Relaxed point defects in Sr7W4O19 (C2/m)

Each is one defect in a periodic cell, named by the atoms that it adds and removes. Nearby atoms may have rearranged, and its site needn't be the most stable one. Unless it was free, the lattice is the bulk crystal's, which may come from another functional.

V in place of one Sr atom (O57Sr20VW12, charge +1, atomic moments summing to 1.8 μB), loosely relaxed in r2SCAN:
90
Lattice="-1.4903 0 10.3351 6.8641 -8.3953 0.0038 6.8641 8.3953 0.0038" pbc="T T T"
Sr 6.924 -2.769 0.008
O 6.863 0 0.023
Sr 6.924 2.771 0.008
O 7.127 -5.886 0.079
O 7.128 5.888 0.078
Sr 2.743 -2.925 0.896
Sr 2.743 2.926 0.895
O 2.516 0.001 1.024
Sr 9.642 0.001 0.959
O 5.073 -4.278 1.162
O 9.399 -2.79 1.153
O 9.399 2.792 1.153
O 5.072 4.281 1.161
O 11.905 -1.394 1.343
O 11.903 1.397 1.342
O 5.01 -1.381 1.393
O 5.012 1.384 1.394
W 6.127 -5.605 1.817
W 6.127 5.607 1.817
W 6.116 0.001 1.895
O 7.565 -4.294 2.166
O 7.55 -1.35 2.243
O 7.553 1.346 2.243
O 7.561 4.29 2.164
O 7.471 -7.076 2.518
O 7.474 7.073 2.516
W 2.015 0.001 2.748
W 8.854 -2.803 2.928
W 8.854 2.804 2.928
O 3.026 -4.21 3.545
Sr 5.216 -2.824 3.514
Sr 5.215 2.828 3.514
O 3.028 4.213 3.546
O 5.67 -5.515 3.612
O 9.908 -1.462 3.593
O 2.997 -1.324 3.568
Sr 12.235 0.001 3.622
O 2.997 1.328 3.565
O 9.908 1.465 3.594
O 5.671 5.517 3.611
O 5.731 0.001 3.707
O 7.617 -2.841 4.408
O 7.616 2.842 4.407
Sr 8.08 -5.648 4.716
Sr 8.109 0.001 4.668
Sr 8.08 5.651 4.717
O 0.644 0.001 5.108
Sr 4.056 -5.594 5.617
Sr 4.133 0.002 5.613
Sr 4.057 5.598 5.617
O 4.594 -2.786 5.943
O 4.595 2.785 5.943
O 11.379 0 5.961
O 6.384 -5.301 6.584
O 6.383 5.303 6.585
O 9.117 -1.354 6.746
O 6.542 0.001 6.665
O 9.117 1.356 6.746
O 9.202 -4.26 6.82
Sr 6.981 -2.798 6.834
O 2.363 -1.39 6.771
O 2.363 1.393 6.772
Sr 6.98 2.801 6.835
O 9.201 4.263 6.821
V 0.915 0.004 6.918
W 10.165 0.001 7.37
W 3.412 -2.808 7.481
W 3.413 2.812 7.482
O 4.555 -6.794 8.102
O 4.728 -1.34 8.14
O 4.727 1.341 8.141
O 4.557 6.798 8.103
O 4.635 -4.182 8.293
O 4.636 4.183 8.292
W 6.096 -5.642 8.356
O 0.333 -1.286 8.421
O 0.333 1.288 8.424
W 6.097 5.645 8.357
W 6.158 0.001 8.467
O 7.191 -4.307 9.021
O 7.248 -1.379 9.011
O 7.248 1.38 9.012
O 7.191 4.309 9.022
O 2.754 -2.638 9.196
O 9.73 0.001 9.189
O 2.755 2.64 9.196
Sr 9.455 -2.758 9.38
Sr 9.454 2.761 9.38
Sr 2.838 0.001 9.479
Sr 12.109 0.001 10.212

V in place of one Sr atom (O57Sr20VW12, charge +2, atomic moments summing to 0.9 μB), loosely relaxed in r2SCAN:
90
Lattice="-1.4903 0 10.3351 6.8641 -8.3953 0.0038 6.8641 8.3953 0.0038" pbc="T T T"
Sr 6.956 -2.761 0.034
O 6.878 -0.001 0.039
Sr 6.955 2.762 0.034
O 7.163 -5.919 0.084
O 7.162 5.918 0.08
Sr 2.765 -2.952 0.896
Sr 2.769 2.951 0.894
O 2.547 0.005 0.977
Sr 9.636 -0.001 0.967
O 5.105 -4.286 1.146
O 5.102 4.291 1.144
O 9.41 -2.789 1.155
O 9.412 2.792 1.155
O 11.919 -1.392 1.341
O 11.918 1.396 1.341
O 5.028 -1.375 1.411
O 5.035 1.381 1.411
W 6.147 -5.609 1.819
W 6.148 5.612 1.817
W 6.141 0 1.926
O 7.597 -4.317 2.167
O 7.587 4.305 2.164
O 7.562 -1.355 2.263
O 7.574 1.344 2.262
O 7.468 -7.113 2.586
O 7.48 7.101 2.573
W 2.045 0.003 2.688
W 8.87 -2.802 2.93
W 8.87 2.803 2.929
O 3.046 -4.209 3.541
Sr 5.225 -2.823 3.523
Sr 5.226 2.828 3.522
O 3.05 4.216 3.546
O 5.682 -5.508 3.607
O 9.921 -1.462 3.593
O 2.975 -1.305 3.593
Sr 12.172 0 3.584
O 2.976 1.316 3.582
O 9.925 1.468 3.596
O 5.684 5.515 3.606
O 5.744 0.003 3.73
O 7.637 -2.871 4.413
O 7.637 2.868 4.413
Sr 8.09 -5.598 4.719
Sr 8.124 0.003 4.671
Sr 8.09 5.603 4.72
O 0.363 -0.002 5.449
Sr 4.061 -5.609 5.617
Sr 4.165 0.003 5.636
Sr 4.062 5.615 5.617
O 11.301 -0.002 5.925
O 4.588 -2.761 5.953
O 4.589 2.759 5.952
O 6.377 -5.276 6.592
O 6.375 5.276 6.591
O 6.555 0 6.677
O 9.213 -4.281 6.828
Sr 6.987 -2.792 6.841
O 9.1 -1.361 6.77
O 2.365 -1.343 6.799
O 2.362 1.35 6.793
O 9.101 1.364 6.771
Sr 6.988 2.795 6.841
O 9.211 4.286 6.827
V 0.995 0.002 6.989
W 10.149 0.001 7.368
W 3.438 -2.813 7.511
W 3.438 2.816 7.509
O 4.555 -6.785 8.095
O 4.554 6.785 8.095
O 4.742 -1.344 8.156
O 4.739 1.34 8.155
O 4.635 -4.174 8.311
O 4.637 4.173 8.309
W 6.1 -5.652 8.353
O 0.335 -1.261 8.367
O 0.338 1.263 8.37
W 6.1 5.653 8.353
W 6.178 0.001 8.478
O 7.189 -4.319 9.024
O 7.258 -1.381 9.023
O 7.257 1.383 9.023
O 7.19 4.32 9.023
O 2.747 -2.612 9.201
O 9.734 0.001 9.197
O 2.748 2.611 9.199
Sr 9.454 -2.729 9.389
Sr 9.455 2.73 9.39
Sr 2.913 -0.001 9.522
Sr 12.088 0.001 10.195

V in place of one Sr atom (O57Sr20VW12, charge -1, atomic moments summing to 1.8 μB), loosely relaxed in r2SCAN:
90
Lattice="-1.4903 0 10.3351 6.8641 -8.3953 0.0038 6.8641 8.3953 0.0038" pbc="T T T"
Sr 6.865 -2.793 0.02
O 6.97 5.646 0.085
Sr 2.693 -2.792 0.873
Sr 9.571 -0.027 0.89
Sr 2.749 2.77 0.882
O 9.366 -2.763 1.136
O 9.353 2.901 1.139
O 2.484 -0.094 1.194
O 11.774 1.507 1.278
O 4.953 4.292 1.28
O 5.032 -4.154 1.379
O 11.948 -1.365 1.378
O 4.914 -1.319 1.357
O 5.014 1.444 1.36
W 6.083 -5.588 1.862
W 6.074 0.028 1.852
W 6.109 5.589 1.889
O 7.373 -7.081 2.112
O 7.624 -4.387 2.203
O 7.409 -1.455 2.182
O 7.636 1.23 2.162
O 7.375 4.101 2.27
O 7.659 6.788 2.402
W 8.826 -2.783 2.904
W 8.836 2.815 2.907
W 1.957 0.054 2.961
O 2.901 1.566 3.321
O 2.962 -4.162 3.528
Sr 5.193 -2.676 3.496
O 9.82 -1.372 3.511
Sr 12.078 0.036 3.481
Sr 5.189 2.775 3.55
O 9.929 1.5 3.572
O 3.046 4.327 3.606
O 5.689 -5.586 3.667
O 5.701 0.072 3.656
O 5.661 5.627 3.691
O 3.07 -1.092 3.902
O 7.582 -2.829 4.399
O 0.696 0.173 4.425
O 7.624 2.704 4.416
Sr 8.105 -5.567 4.675
Sr 8.083 0.047 4.661
Sr 8.092 5.609 4.715
Sr 4.13 -5.65 5.664
Sr 4.117 5.585 5.655
O 4.625 -2.586 5.866
V 3.8 -0.62 5.927
O 11.478 -0.007 5.889
O 4.754 3.12 5.926
O 2.777 1.23 6.582
O 6.553 -5.705 6.652
O 2.181 -1.498 6.701
O 6.61 -0.06 6.651
O 9.188 1.299 6.744
O 2.321 4.008 6.713
O 9.273 4.185 6.736
O 6.517 5.512 6.663
Sr 7.036 -2.8 6.822
O 9.254 -1.428 6.816
Sr 0.117 0 6.847
Sr 7.085 2.785 6.831
W 3.512 2.742 7.338
W 3.416 -2.806 7.435
W 10.278 -0.014 7.431
O 4.494 -1.013 7.945
O 4.837 -4.145 7.999
O 4.633 -6.903 8.108
O 5.06 1.661 8.059
O 4.841 7.048 8.101
O 4.568 4.414 8.245
W 6.134 0.051 8.414
W 6.135 -5.58 8.467
W 6.131 5.582 8.459
O 7.324 -4.271 9.01
O 0.428 -1.475 9.001
O 7.078 -1.452 8.965
O 0.33 1.382 9.014
O 7.207 4.167 8.969
O 7.359 1.26 9.094
O 2.898 2.589 9.081
O 2.935 -2.757 9.21
O 9.736 -0.114 9.198
Sr 9.481 -2.786 9.414
Sr 2.602 -0.024 9.439
Sr 9.504 2.775 9.438
O 5.301 -5.522 10.271
O 5.257 0.013 10.268
Sr 5.371 2.8 10.332
Sr 5.38 8.38 10.311

V in place of one Sr atom (O57Sr20VW12, atomic moments summing to 2.7 μB), loosely relaxed in r2SCAN:
90
Lattice="-1.4903 0 10.3351 6.8641 -8.3953 0.0038 6.8641 8.3953 0.0038" pbc="T T T"
Sr 6.871 -2.805 0.044
Sr 6.848 2.8 0.004
Sr 6.854 8.364 0.004
O 6.961 5.665 0.077
Sr 2.689 -2.793 0.878
Sr 9.575 -0.034 0.922
Sr 2.763 2.787 0.925
O 9.363 -2.768 1.138
O 9.354 2.9 1.141
O 2.478 -0.114 1.197
O 11.785 1.504 1.282
O 4.959 4.282 1.275
O 5.023 -4.16 1.385
O 11.936 -1.372 1.382
O 4.917 -1.326 1.365
O 5.007 1.436 1.353
W 6.077 -5.584 1.873
W 6.068 0.025 1.861
W 6.102 5.584 1.891
O 7.386 -7.06 2.095
O 7.614 1.247 2.144
O 7.611 -4.376 2.198
O 7.425 -1.429 2.181
O 7.396 4.125 2.261
O 7.64 6.802 2.414
W 8.828 -2.783 2.91
W 8.838 2.815 2.906
W 1.95 0.06 2.958
O 2.896 1.571 3.313
O 2.967 -4.169 3.54
Sr 5.183 -2.683 3.494
O 9.821 -1.377 3.524
Sr 12.08 0.03 3.481
O 9.921 1.49 3.562
Sr 5.185 2.771 3.553
O 3.04 4.319 3.6
O 5.686 -5.589 3.673
O 5.688 0.078 3.66
O 5.652 5.608 3.689
O 3.053 -1.077 3.917
O 7.578 -2.822 4.395
O 0.687 0.195 4.42
O 7.624 2.71 4.413
Sr 8.095 -5.568 4.677
Sr 8.074 0.044 4.655
Sr 8.078 5.603 4.682
Sr 4.14 -5.687 5.66
Sr 4.122 5.568 5.653
O 4.615 -2.566 5.853
V 3.817 -0.591 5.903
O 11.474 0.013 5.896
O 4.765 3.119 5.925
O 2.806 1.214 6.565
O 6.553 -5.709 6.664
O 2.216 -1.546 6.692
O 6.61 -0.069 6.666
O 9.183 1.285 6.742
O 2.321 3.981 6.695
O 6.527 5.52 6.665
Sr 7.031 -2.81 6.817
O 9.265 -1.44 6.84
Sr 0.126 -0.028 6.827
Sr 7.073 2.773 6.83
O 9.305 4.189 6.784
W 3.515 2.735 7.327
W 3.438 -2.816 7.427
W 10.271 -0.023 7.427
O 4.447 -0.983 7.916
O 4.909 -4.027 7.966
O 4.592 -6.803 8.094
O 5.081 1.682 8.063
O 4.873 7.103 8.096
O 4.552 4.443 8.233
W 6.137 0.045 8.435
W 6.156 -5.613 8.485
W 6.133 5.581 8.465
O 7.328 -4.303 8.999
O 0.446 -1.489 8.989
O 7.05 -1.479 8.961
O 0.317 1.364 9.009
O 7.196 4.163 8.969
O 7.365 1.234 9.101
O 2.89 2.572 9.066
O 2.958 -2.794 9.196
O 9.754 -0.095 9.199
Sr 9.48 -2.784 9.427
Sr 2.618 -0.024 9.466
Sr 9.489 2.756 9.466
O 5.289 -5.496 10.245
O 5.234 -0.002 10.247

V in place of one Sr atom (O57Sr20VW12, charge +3), loosely relaxed in HSE06:
90
Lattice="-1.4903 0 10.3351 6.8641 -8.3953 0.0038 6.8641 8.3953 0.0038" pbc="T T T"
Sr 6.815 -2.626 0.032
O 6.867 -0.007 0.018
O 7.324 -5.953 0.078
O 6.932 5.727 0.089
Sr 2.729 -2.875 0.821
Sr 9.503 -0.008 0.937
O 2.553 0.186 0.988
Sr 2.923 2.921 1.018
O 9.334 -2.82 1.134
O 9.393 2.842 1.118
O 5.177 -4.259 1.2
O 12.04 1.434 1.258
O 5 4.264 1.315
O 11.881 -1.412 1.367
O 4.947 -1.335 1.388
O 5.039 1.443 1.418
W 6.067 0.027 1.847
W 6.106 5.588 1.842
W 6.144 -5.572 1.956
O 7.676 -4.483 2.177
O 7.491 -1.4 2.231
O 7.576 1.334 2.227
O 7.503 4.257 2.222
O 7.552 7.08 2.386
O 7.399 -7.154 2.685
W 2.036 0.064 2.678
W 8.857 -2.766 2.921
W 8.851 2.809 2.877
O 3.005 -4.186 3.49
Sr 5.172 -2.72 3.526
Sr 12.101 -0.035 3.459
O 2.985 1.397 3.515
O 9.936 1.483 3.519
Sr 5.319 2.827 3.545
O 3.074 4.29 3.54
O 9.873 -1.418 3.57
O 2.933 -1.22 3.641
O 5.611 -5.449 3.654
O 5.726 0.018 3.675
O 5.74 5.657 3.666
O 7.599 -2.919 4.353
O 7.692 2.806 4.431
Sr 8.102 0.065 4.638
Sr 8.197 -5.553 4.708
Sr 8.089 5.631 4.694
O 0.398 0.279 5.437
Sr 3.929 -5.525 5.542
Sr 4.116 0.04 5.596
Sr 4.17 5.525 5.634
O 4.672 -2.945 5.996
O 11.613 0.266 5.973
O 4.695 2.961 5.96
O 6.286 -5.833 6.483
V 6.298 -7.579 6.638
O 6.562 -0.062 6.643
O 2.371 -1.497 6.711
O 9.315 -1.359 6.678
O 2.515 1.484 6.73
O 6.54 5.42 6.663
O 9.217 -4.234 6.775
Sr 7.08 -2.762 6.789
O 9.215 1.29 6.762
Sr 7.037 2.775 6.843
O 9.26 4.191 6.886
W 3.392 -2.767 7.41
W 3.442 2.849 7.434
W 10.197 -0.03 7.535
O 4.801 7.079 8.027
O 4.643 -1.281 8.087
O 4.851 1.436 8.081
O 4.542 -6.912 8.234
O 4.823 -4.318 8.303
O 0.135 1.017 8.294
O 4.598 4.401 8.276
W 6.137 0.002 8.432
W 6.174 5.601 8.42
W 6.037 -5.626 8.637
O 7.392 -4.489 8.819
O 7.153 -1.459 8.948
Sr 2.462 0.023 9.03
O 7.296 1.285 9.013
O 7.161 4.173 9.006
O 0.421 -1.537 9.062
O 2.921 -2.839 9.187
O 9.6 -0.146 9.21
O 2.872 2.674 9.182
Sr 9.483 -2.819 9.45
Sr 9.395 2.828 9.422
Sr 5.371 2.771 10.315
Sr 5.313 8.283 10.28

V in place of one Sr atom (O57Sr20VW12, charge +2, atomic moments summing to 0.9 μB), loosely relaxed in HSE06:
90
Lattice="-1.4903 0 10.3351 6.8641 -8.3953 0.0038 6.8641 8.3953 0.0038" pbc="T T T"
Sr 6.955 -2.764 0.031
O 6.883 -0.001 0.041
Sr 6.953 2.765 0.031
O 7.159 -5.915 0.082
O 7.157 5.914 0.079
Sr 2.755 -2.954 0.883
Sr 2.759 2.954 0.881
O 2.553 0.005 0.98
Sr 9.633 0 0.96
O 5.108 -4.292 1.153
O 9.399 -2.791 1.159
O 9.401 2.794 1.158
O 5.104 4.297 1.151
O 11.935 -1.395 1.345
O 11.934 1.399 1.344
O 5.042 -1.37 1.417
O 5.05 1.378 1.416
W 6.151 -5.606 1.817
W 6.151 5.609 1.816
W 6.149 0.001 1.929
O 7.6 -4.325 2.163
O 7.589 4.313 2.16
O 7.566 -1.351 2.26
O 7.577 1.34 2.26
O 7.474 -7.118 2.582
O 7.485 7.105 2.569
W 2.047 0.002 2.683
W 8.865 -2.802 2.929
W 8.865 2.804 2.928
O 3.036 -4.214 3.539
Sr 5.218 -2.822 3.524
Sr 5.218 2.828 3.524
O 3.041 4.222 3.545
O 5.694 -5.51 3.6
O 9.911 -1.468 3.595
O 2.966 -1.302 3.592
Sr 12.178 0.001 3.59
O 2.968 1.314 3.578
O 9.916 1.476 3.599
O 5.694 5.517 3.6
O 5.748 0.003 3.726
O 7.627 -2.871 4.396
O 7.628 2.869 4.395
Sr 8.093 -5.601 4.714
Sr 8.118 0.003 4.664
Sr 8.092 5.606 4.716
O 0.384 -0.003 5.47
Sr 4.059 -5.605 5.617
Sr 4.162 0.003 5.638
Sr 4.059 5.611 5.617
O 11.309 -0.001 5.946
O 4.591 -2.758 5.968
O 4.591 2.757 5.968
O 6.37 -5.283 6.596
O 6.369 5.282 6.596
O 6.548 0 6.682
O 9.22 -4.295 6.831
Sr 6.988 -2.798 6.839
O 9.104 -1.359 6.767
O 2.372 -1.34 6.807
O 2.368 1.346 6.8
O 9.105 1.363 6.768
Sr 6.989 2.8 6.839
O 9.219 4.299 6.83
V 1.001 0.001 6.99
W 10.142 0.001 7.366
W 3.444 -2.813 7.516
W 3.443 2.815 7.514
O 4.55 -6.772 8.097
O 4.548 6.771 8.097
O 4.739 -1.339 8.161
O 4.735 1.334 8.159
W 6.095 -5.656 8.349
O 4.634 -4.17 8.308
O 4.635 4.168 8.307
W 6.095 5.656 8.349
O 0.325 -1.265 8.372
O 0.327 1.266 8.374
W 6.17 0.001 8.475
O 7.177 -4.326 9.015
O 7.248 -1.376 9.016
O 7.247 1.378 9.016
O 7.177 4.327 9.014
O 2.756 -2.611 9.199
O 9.743 0.001 9.188
O 2.756 2.609 9.197
Sr 9.458 -2.727 9.394
Sr 9.459 2.728 9.395
Sr 2.927 -0.001 9.53
Sr 12.095 0 10.192

V in place of one Sr atom (O57Sr20VW12, charge +1, atomic moments summing to 1.8 μB), loosely relaxed in HSE06:
90
Lattice="-1.4903 0 10.3351 6.8641 -8.3953 0.0038 6.8641 8.3953 0.0038" pbc="T T T"
Sr 6.928 -2.767 0.008
O 6.863 0 0.021
Sr 6.927 2.769 0.008
O 7.125 -5.883 0.077
O 7.125 5.885 0.076
Sr 2.733 -2.926 0.891
Sr 2.733 2.928 0.889
Sr 9.64 0.001 0.957
O 2.526 0.002 1.064
O 5.079 -4.286 1.164
O 9.389 -2.79 1.157
O 9.39 2.793 1.157
O 5.077 4.29 1.163
O 11.917 -1.397 1.343
O 11.916 1.4 1.342
O 5.027 -1.376 1.397
O 5.029 1.38 1.398
W 6.132 -5.606 1.816
W 6.132 5.608 1.816
W 6.126 0.001 1.901
O 7.567 -4.298 2.162
O 7.555 -1.342 2.242
O 7.559 1.34 2.242
O 7.564 4.296 2.16
O 7.471 -7.075 2.518
O 7.474 7.072 2.516
W 2.007 0.001 2.773
W 8.849 -2.802 2.926
W 8.849 2.804 2.926
O 3.015 -4.214 3.541
Sr 5.21 -2.823 3.513
Sr 5.21 2.827 3.513
O 3.016 4.218 3.543
O 5.681 -5.515 3.605
O 9.899 -1.471 3.595
O 2.99 -1.323 3.576
Sr 12.255 0.001 3.632
O 2.99 1.327 3.574
O 9.901 1.474 3.596
O 5.681 5.518 3.605
O 5.731 0.001 3.705
O 7.608 -2.841 4.391
O 7.607 2.842 4.39
Sr 8.078 -5.654 4.714
Sr 8.102 0.002 4.657
Sr 8.079 5.658 4.715
O 0.686 0 5.089
Sr 4.06 -5.589 5.614
Sr 4.121 0.002 5.619
Sr 4.06 5.592 5.614
O 4.595 -2.79 5.96
O 11.41 0 5.988
O 4.595 2.789 5.96
O 6.38 -5.306 6.591
O 6.379 5.307 6.591
O 9.129 -1.348 6.735
O 6.533 0.001 6.664
O 9.129 1.35 6.735
O 9.213 -4.265 6.828
Sr 6.985 -2.803 6.828
O 2.358 -1.391 6.78
O 2.357 1.393 6.78
Sr 6.984 2.805 6.828
O 9.213 4.267 6.828
V 0.901 0.002 6.902
W 10.171 0.001 7.364
W 3.411 -2.803 7.486
W 3.411 2.805 7.486
O 4.546 -6.778 8.105
O 4.721 -1.334 8.14
O 4.721 1.335 8.141
O 4.546 6.779 8.105
O 4.636 -4.177 8.296
O 4.636 4.177 8.295
W 6.089 -5.642 8.355
O 0.317 -1.289 8.421
O 0.317 1.29 8.423
W 6.09 5.644 8.356
W 6.151 0.001 8.459
O 7.179 -4.311 9.016
O 7.237 -1.374 8.997
O 7.238 1.376 8.998
O 7.179 4.313 9.016
O 2.761 -2.636 9.193
O 9.74 0.001 9.174
O 2.76 2.637 9.193
Sr 9.457 -2.755 9.383
Sr 9.457 2.758 9.383
Sr 2.843 0.001 9.482
Sr 12.114 0.001 10.211

Y in place of one Sr atom (O57Sr20W12Y, atomic moments summing to 0.9 μB), loosely relaxed in r2SCAN:
90
Lattice="-1.4903 0 10.3351 6.8641 -8.3953 0.0038 6.8641 8.3953 0.0038" pbc="T T T"
O 6.96 -5.613 0.024
O 7.033 5.738 0.069
Sr 2.718 -2.855 0.886
Sr 9.586 0.003 0.898
Sr 2.703 2.837 0.882
O 9.367 -2.804 1.136
O 9.377 2.787 1.147
O 2.47 -0.042 1.165
O 5.029 4.25 1.236
O 5.008 -4.217 1.289
O 4.982 -1.359 1.325
O 11.861 -1.413 1.327
O 11.871 1.439 1.31
O 4.982 1.388 1.35
W 6.1 5.608 1.843
W 6.095 -5.579 1.864
W 6.091 0.012 1.867
O 7.537 -4.267 2.216
O 7.507 -1.359 2.209
O 7.529 1.339 2.226
O 7.535 4.264 2.215
O 7.472 -6.976 2.304
O 7.444 7.01 2.401
W 8.833 -2.779 2.908
W 1.944 0.008 2.924
W 8.842 2.802 2.919
O 3.018 -4.22 3.545
Sr 5.207 -2.771 3.487
Sr 12.139 0.008 3.534
Sr 5.208 2.825 3.491
O 9.886 -1.425 3.562
O 2.993 -1.325 3.614
O 2.996 1.371 3.564
O 9.906 1.465 3.593
O 3.025 4.26 3.552
O 5.654 5.525 3.646
O 5.668 -5.537 3.663
O 5.687 -0.003 3.676
O 7.604 -2.807 4.411
O 7.605 2.797 4.413
O 0.761 0.068 4.613
Sr 8.108 -5.557 4.677
Sr 8.111 0.03 4.693
Sr 8.078 5.595 4.679
Sr 4.114 -5.546 5.648
Sr 4.093 5.583 5.633
Sr 4.1 0.032 5.65
O 4.609 -2.759 5.895
O 4.603 2.796 5.92
O 11.74 -0.022 6.07
O 6.506 -5.839 6.629
O 9.236 -1.303 6.646
O 6.524 0.004 6.644
O 6.462 5.525 6.608
O 9.277 1.361 6.706
O 9.186 4.282 6.714
O 9.198 -4.229 6.776
Sr 7.022 -2.74 6.833
O 2.28 -1.39 6.77
Y 0.327 0.151 6.819
O 2.285 1.433 6.772
Sr 7.025 2.819 6.838
W 3.378 -2.761 7.401
W 10.299 -0.003 7.435
W 3.389 2.802 7.447
O 4.719 -4.272 8.041
O 4.692 -1.344 8.111
O 4.676 1.33 8.11
O 4.645 -6.946 8.24
O 4.709 4.203 8.194
O 4.576 6.83 8.181
W 6.098 5.62 8.414
W 6.099 -5.614 8.452
W 6.113 0.015 8.452
O 0.313 -1.284 8.705
O 7.233 -4.236 8.936
O 0.378 1.366 8.903
O 7.222 -1.37 8.995
O 7.227 1.403 8.974
O 7.246 4.292 9.018
O 2.859 -2.821 9.17
O 9.649 -0.03 9.152
O 2.815 2.76 9.195
Sr 9.466 -2.792 9.403
Sr 2.681 0.018 9.442
Sr 9.492 2.79 9.401
Sr 5.379 -2.783 10.31
O 5.363 0.019 10.332
Sr 12.227 0.001 10.323
Sr 5.404 2.797 10.325

Y in place of one Sr atom (O114Sr41W24Y, charge +1), relaxed in r2SCAN:
180
Lattice="-13.7282 0 -0.0076 -5.3739 8.3953 -10.3389 -5.3739 -8.3953 -10.3389" pbc="T T T"
Sr -10.74 -0.024 -20.635
Sr -14.926 -0.012 -19.741
O -21.957 -0.022 -19.467
W -18.414 -0.004 -18.774
O -9.962 -1.639 -18.471
O -17.057 -1.388 -18.36
O -16.958 1.29 -18.407
O -10.133 1.349 -18.388
W -22.517 -0.038 -17.715
Sr -19.249 -2.8 -17.162
Sr -12.427 -0.003 -17.166
O -14.625 -1.421 -17.098
O -14.595 1.464 -17.066
O -11.915 -2.839 -16.998
O -21.487 1.324 -17.003
O -11.932 2.803 -16.99
O -21.403 -1.282 -16.916
O -18.888 0.054 -16.94
O -10.066 -0.148 -16.258
O -16.862 -2.867 -16.238
O -16.868 2.802 -16.249
Sr -9.502 -2.786 -15.992
Sr -16.411 0.016 -15.985
Sr -9.519 2.845 -16.005
Y -20.38 0.21 -15.065
Sr -13.485 -2.772 -15.014
Sr -13.48 2.822 -15.008
O -19.798 -3 -14.777
O -12.987 -0.035 -14.761
O -19.825 2.453 -14.845
O -18.105 -0.076 -14.109
O -8.416 1.456 -14.099
O -8.452 -4.065 -13.988
O -11.069 -2.75 -14.024
O -11.06 2.858 -14.019
O -15.231 -4.216 -13.888
O -15.292 -1.321 -13.939
O -8.13 -1.308 -13.927
O -15.25 1.38 -13.902
Sr -17.462 2.822 -13.866
O -8.307 4.142 -13.912
O -15.274 4.269 -13.933
Sr -17.454 -2.812 -13.841
Sr -10.595 0.02 -13.847
W -14.215 -5.603 -13.257
W -7.296 -2.827 -13.274
W -14.22 0.001 -13.264
W -7.324 2.746 -13.272
W -14.216 5.6 -13.253
O -20.021 0.965 -12.697
O -19.586 3.926 -12.695
O -19.923 -4.509 -12.559
O -12.822 -4.221 -12.574
O -12.818 1.388 -12.596
O -19.528 -1.701 -12.541
O -12.981 -1.534 -12.545
O -12.95 4.085 -12.536
W -18.351 -5.654 -12.208
W -11.47 -2.799 -12.213
W -18.378 -0.085 -12.237
W -11.462 2.8 -12.207
W -18.343 5.566 -12.211
O -17.39 1.396 -11.804
O -10.407 -7.009 -11.655
O -17.325 -4.217 -11.702
O -10.336 -4.146 -11.678
O -10.392 -1.393 -11.709
O -17.129 -1.312 -11.699
O -10.329 1.446 -11.69
O -17.191 4.241 -11.663
O -10.374 4.189 -11.667
O -17.321 6.979 -11.688
O -10.356 7.039 -11.665
O -17.171 -6.956 -11.644
O -14.75 -5.56 -11.49
O -7.896 -2.794 -11.529
O -14.745 0.078 -11.492
O -7.871 2.716 -11.532
O -14.754 5.637 -11.486
Sr -14.952 -2.832 -11.26
Sr -14.953 2.769 -11.274
Sr -8.132 -5.647 -11.229
Sr -8.138 -0.07 -11.229
Sr -8.145 5.611 -11.199
O -5.417 -0.063 -10.4
O -5.449 5.47 -10.394
O -5.364 -5.691 -10.31
Sr -12.247 -5.603 -10.334
Sr -5.384 -2.852 -10.312
O -12.211 -2.807 -10.337
Sr -12.241 0.001 -10.35
Sr -19.096 2.756 -10.343
O -12.226 2.757 -10.342
Sr -12.242 5.6 -10.326
O -12.259 8.354 -10.3
Sr -16.366 -0.04 -9.452
Sr -16.385 -5.616 -9.449
Sr -9.535 -2.835 -9.426
Sr -9.538 2.749 -9.418
Sr -16.353 5.523 -9.442
O -9.753 -5.627 -9.183
O -16.6 -2.819 -9.211
O -9.743 0.005 -9.186
O -16.597 2.739 -9.223
O -9.769 5.692 -9.176
O -14.117 -7.009 -8.988
O -7.268 -6.986 -8.983
O -7.228 -4.243 -9.006
O -14.124 -4.146 -9.032
O -14.085 -1.406 -9.015
O -7.281 -1.384 -9.006
O -14.124 1.434 -8.999
O -7.208 1.368 -8.999
O -14.082 4.181 -9.018
O -7.321 4.229 -9.002
O -14.162 7.035 -8.961
O -7.171 6.974 -8.973
W -6.149 -5.623 -8.461
W -13.004 -2.795 -8.482
W -6.15 -0.037 -8.468
W -13.006 2.79 -8.476
W -6.146 5.538 -8.461
O -4.821 4.082 -8.152
O -4.67 -4.344 -8.115
O -11.627 -4.201 -8.119
O -11.537 -1.512 -8.105
O -4.783 -1.451 -8.144
O -4.648 1.213 -8.143
O -11.622 1.4 -8.1
O -11.529 4.094 -8.138
W -10.27 -5.594 -7.408
W -17.125 -2.814 -7.44
W -10.263 -0.004 -7.413
W -17.13 2.764 -7.449
W -10.271 5.591 -7.399
Sr -13.857 -5.564 -6.877
O -16.135 4.188 -6.869
O -9.234 -4.214 -6.799
O -16.057 -4.141 -6.761
Sr -7.022 -2.806 -6.837
O -16.109 -1.421 -6.823
Sr -13.871 0.012 -6.848
O -9.232 1.375 -6.784
Sr -7.022 2.786 -6.836
O -9.198 4.26 -6.755
O -13.419 -2.793 -6.671
O -9.197 -1.331 -6.734
O -6.548 -0.015 -6.664
O -16.05 1.465 -6.741
O -13.409 2.825 -6.666
O -4.621 -2.831 -5.919
O -11.492 -0.028 -5.908
O -4.62 2.718 -5.925
Sr -11 -2.774 -5.661
Sr -4.132 0.016 -5.657
Sr -11.002 2.812 -5.658
Sr -14.984 -2.721 -4.705
Sr -8.111 0.022 -4.676
Sr -14.984 2.828 -4.699
O -7.61 -2.824 -4.42
O -14.489 -0.093 -4.431
O -7.608 2.75 -4.421
O -12.566 -2.804 -3.686
O -5.696 0.04 -3.664
O -12.572 2.753 -3.675
O -3.081 -1.312 -3.62
O -9.909 1.469 -3.594
Sr -5.227 -2.789 -3.494
O -9.869 -1.416 -3.547
Sr -12.089 0.013 -3.5
O -2.961 1.402 -3.476
Sr -5.226 2.805 -3.496
W -1.978 -0.027 -2.902
O -14.539 -1.711 -2.267
O -7.467 -1.411 -2.227
O -14.241 1.198 -2.197
O -7.591 1.274 -2.191
W -6.11 -0.006 -1.858
O -2.505 -0.061 -1.131
Sr -9.579 -0.019 -0.891
